Relaxed structures from a DFT study of the reaction Ga (adatom) + Si (top layer) → Ga (top layer) + Si (adatom) (incorporation of an adatom) on clean Si(001)-2×1, strained by +3.0% in its plane

They can include metastable forms and reference structures, such as a clean host or a free molecule. Learned potentials proposed many of the starting structures, and made any amorphous part.

A slab (GaH32Si112, net moment 1 μB), relaxed in r2SCAN+rVV10 with the first 64 atoms held:
145
Lattice="15.836 0 0 0 15.836 0 0 0 25" pbc="T T F"
H 1.98 0.826 6
H 5.939 0.826 6
H 9.898 0.826 6
H 13.857 0.826 6
H 1.98 3.134 6
H 5.939 3.134 6
H 9.898 3.134 6
H 13.857 3.134 6
H 1.98 4.785 6
H 5.939 4.785 6
H 9.898 4.785 6
H 13.857 4.785 6
H 1.98 7.093 6
H 5.939 7.093 6
H 9.898 7.093 6
H 13.857 7.093 6
H 1.98 8.743 6
H 5.939 8.743 6
H 9.898 8.743 6
H 13.857 8.743 6
H 1.98 11.052 6
H 5.939 11.052 6
H 9.898 11.052 6
H 13.857 11.052 6
H 1.98 12.703 6
H 5.939 12.703 6
H 9.898 12.703 6
H 13.857 12.703 6
H 1.98 15.011 6
H 5.939 15.011 6
H 9.898 15.011 6
H 13.857 15.011 6
Si 1.98 1.98 6.942
Si 5.939 1.98 6.942
Si 9.898 1.98 6.942
Si 13.857 1.98 6.942
Si 1.98 5.939 6.942
Si 5.939 5.939 6.942
Si 9.898 5.939 6.942
Si 13.857 5.939 6.942
Si 1.98 9.898 6.942
Si 5.939 9.898 6.942
Si 9.898 9.898 6.942
Si 13.857 9.898 6.942
Si 1.98 13.857 6.942
Si 5.939 13.857 6.942
Si 9.898 13.857 6.942
Si 13.857 13.857 6.942
Si 0 1.98 8.273
Si 3.959 1.98 8.273
Si 7.918 1.98 8.273
Si 11.877 1.98 8.273
Si 0 5.939 8.273
Si 3.959 5.939 8.273
Si 7.918 5.939 8.273
Si 11.877 5.939 8.273
Si 0 9.898 8.273
Si 3.959 9.898 8.273
Si 7.918 9.898 8.273
Si 11.877 9.898 8.273
Si 0 13.857 8.273
Si 3.959 13.857 8.273
Si 7.918 13.857 8.273
Si 11.877 13.857 8.273
Si 7.891 0.001 9.592
Si 11.932 0.001 9.589
Si 3.968 3.96 9.591
Si 7.872 3.957 9.601
Si 11.891 3.959 9.605
Si 15.795 3.964 9.588
Si 4.006 7.919 9.604
Si 7.912 7.911 9.62
Si 11.922 7.912 9.616
Si 15.819 7.92 9.6
Si 3.975 11.882 9.602
Si 7.874 11.879 9.604
Si 11.893 11.877 9.603
Si 15.787 11.88 9.602
Si 4.009 15.833 9.587
Si 15.826 15.833 9.595
Si 2.011 0 10.822
Si 1.956 3.955 10.834
Si 1.997 7.923 10.837
Si 1.957 11.889 10.839
Si 9.882 11.853 10.845
Si 9.917 15.827 10.8
Si 9.874 3.957 10.851
Si 9.926 7.894 10.883
Si 13.884 0 11.011
Si 5.906 3.962 11.001
Si 13.849 3.979 11
Si 5.958 7.923 11.034
Si 13.882 7.929 11.033
Si 5.919 11.887 11.025
Si 13.832 11.884 11.026
Si 5.947 15.831 11.015
Si 9.891 1.95 12.096
Si 1.985 1.974 12.104
Si 1.958 5.945 12.114
Si 1.959 9.9 12.122
Si 1.984 13.867 12.113
Si 9.881 13.864 12.088
Si 9.875 5.89 12.204
Si 9.878 9.891 12.169
Si 5.888 1.985 12.365
Si 13.911 1.995 12.35
Si 5.946 5.922 12.392
Si 13.86 5.939 12.405
Si 5.965 9.916 12.406
Si 13.839 9.916 12.415
Si 5.935 13.866 12.418
Si 13.858 13.872 12.409
Si 7.984 1.942 13.534
Si 11.829 1.963 13.531
Si 3.826 1.861 13.626
Si 0.134 2.064 13.61
Si 0.111 5.837 13.612
Si 3.85 5.952 13.578
Si 3.858 9.893 13.581
Si 0.102 10.008 13.613
Si 0.121 13.783 13.619
Si 8.065 13.786 13.596
Si 11.731 13.901 13.597
Si 3.836 13.981 13.635
Si 7.977 5.876 13.684
Si 11.809 6.115 13.681
Si 11.767 9.767 13.661
Si 8.019 9.976 13.662
Si 1.023 0.004 14.313
Si 2.92 3.913 14.3
Si 10.995 4.018 14.31
Si 10.847 11.833 14.335
Si 2.926 11.93 14.308
Si 0.811 7.924 14.418
Si 3.099 7.924 14.627
Ga 8.949 7.921 14.553
Si 8.713 3.868 14.688
Si 8.559 15.828 14.713
Si 11.165 0.068 14.79
Si 8.627 11.899 14.912
Si 3.25 0.005 15.03
Si 0.701 3.949 14.964
Si 0.706 11.894 14.959
Si 11.336 7.935 15.145
Si 9.767 1.1 16.315

A slab (GaH32Si112, net moment 1 μB), relaxed in r2SCAN+rVV10 with the first 64 atoms held:
145
Lattice="15.836 0 0 0 15.836 0 0 0 25" pbc="T T F"
H 1.98 0.826 6
H 5.939 0.826 6
H 9.898 0.826 6
H 13.857 0.826 6
H 1.98 3.134 6
H 5.939 3.134 6
H 9.898 3.134 6
H 13.857 3.134 6
H 1.98 4.785 6
H 5.939 4.785 6
H 9.898 4.785 6
H 13.857 4.785 6
H 1.98 7.093 6
H 5.939 7.093 6
H 9.898 7.093 6
H 13.857 7.093 6
H 1.98 8.743 6
H 5.939 8.743 6
H 9.898 8.743 6
H 13.857 8.743 6
H 1.98 11.052 6
H 5.939 11.052 6
H 9.898 11.052 6
H 13.857 11.052 6
H 1.98 12.703 6
H 5.939 12.703 6
H 9.898 12.703 6
H 13.857 12.703 6
H 1.98 15.011 6
H 5.939 15.011 6
H 9.898 15.011 6
H 13.857 15.011 6
Si 1.98 1.98 6.942
Si 5.939 1.98 6.942
Si 9.898 1.98 6.942
Si 13.857 1.98 6.942
Si 1.98 5.939 6.942
Si 5.939 5.939 6.942
Si 9.898 5.939 6.942
Si 13.857 5.939 6.942
Si 1.98 9.898 6.942
Si 5.939 9.898 6.942
Si 9.898 9.898 6.942
Si 13.857 9.898 6.942
Si 1.98 13.857 6.942
Si 5.939 13.857 6.942
Si 9.898 13.857 6.942
Si 13.857 13.857 6.942
Si 0 1.98 8.273
Si 3.959 1.98 8.273
Si 7.918 1.98 8.273
Si 11.877 1.98 8.273
Si 0 5.939 8.273
Si 3.959 5.939 8.273
Si 7.918 5.939 8.273
Si 11.877 5.939 8.273
Si 0 9.898 8.273
Si 3.959 9.898 8.273
Si 7.918 9.898 8.273
Si 11.877 9.898 8.273
Si 0 13.857 8.273
Si 3.959 13.857 8.273
Si 7.918 13.857 8.273
Si 11.877 13.857 8.273
Si 11.9 -0.001 9.592
Si 3.998 3.955 9.596
Si 7.907 3.962 9.609
Si 11.919 3.964 9.611
Si 15.818 3.956 9.598
Si 3.978 7.917 9.599
Si 7.883 7.923 9.609
Si 11.891 7.921 9.61
Si 15.796 7.914 9.591
Si 4.007 11.884 9.586
Si 7.896 11.877 9.602
Si 11.921 11.875 9.602
Si 15.822 11.881 9.597
Si 3.975 15.833 9.603
Si 7.866 15.831 9.593
Si 15.788 15.833 9.601
Si 1.994 3.954 10.836
Si 1.961 7.923 10.835
Si 2.009 11.88 10.819
Si 9.912 11.869 10.838
Si 1.956 15.823 10.839
Si 9.881 15.831 10.809
Si 9.917 3.989 10.87
Si 9.882 7.946 10.871
Si 5.948 3.949 11.012
Si 13.88 3.95 11.026
Si 5.923 7.921 11.016
Si 13.851 7.906 11.006
Si 5.944 11.892 11.011
Si 13.879 11.877 11.016
Si 5.92 15.824 11.026
Si 13.832 15.823 11.026
Si 1.958 1.976 12.117
Si 9.886 1.973 12.107
Si 1.963 5.933 12.115
Si 1.985 9.906 12.102
Si 1.982 13.845 12.117
Si 9.872 13.858 12.093
Si 9.906 5.976 12.187
Si 9.899 9.922 12.173
Si 5.955 1.968 12.397
Si 13.854 1.96 12.404
Si 5.942 5.928 12.38
Si 13.869 5.932 12.396
Si 5.892 9.916 12.371
Si 13.897 9.891 12.366
Si 13.852 13.843 12.416
Si 5.942 13.854 12.426
Si 0.109 1.868 13.617
Si 8.041 1.863 13.627
Si 3.853 1.982 13.585
Si 11.754 2.037 13.602
Si 3.854 5.919 13.58
Si 11.804 5.907 13.632
Si 0.114 6.038 13.609
Si 0.131 9.819 13.602
Si 11.841 9.884 13.586
Si 3.827 10.026 13.621
Si 7.945 10.021 13.596
Si 3.839 13.734 13.637
Si 11.726 13.797 13.616
Si 0.118 13.932 13.625
Si 8.072 13.976 13.611
Si 7.978 5.961 13.668
Si 8.929 3.928 14.292
Si 2.933 7.967 14.294
Si 1.022 11.876 14.318
Si 2.923 15.78 14.312
Si 10.809 0 14.35
Si 0.812 3.954 14.427
Ga 8.896 8.033 14.54
Si 3.1 3.952 14.636
Si 8.583 11.957 14.735
Si 11.286 7.92 14.757
Si 11.18 11.804 14.814
Si 11.153 3.96 14.86
Si 0.715 7.932 14.943
Si 8.589 0 15.016
Si 3.249 11.875 15.03
Si 0.703 15.818 14.971
Si 9.756 10.865 16.374
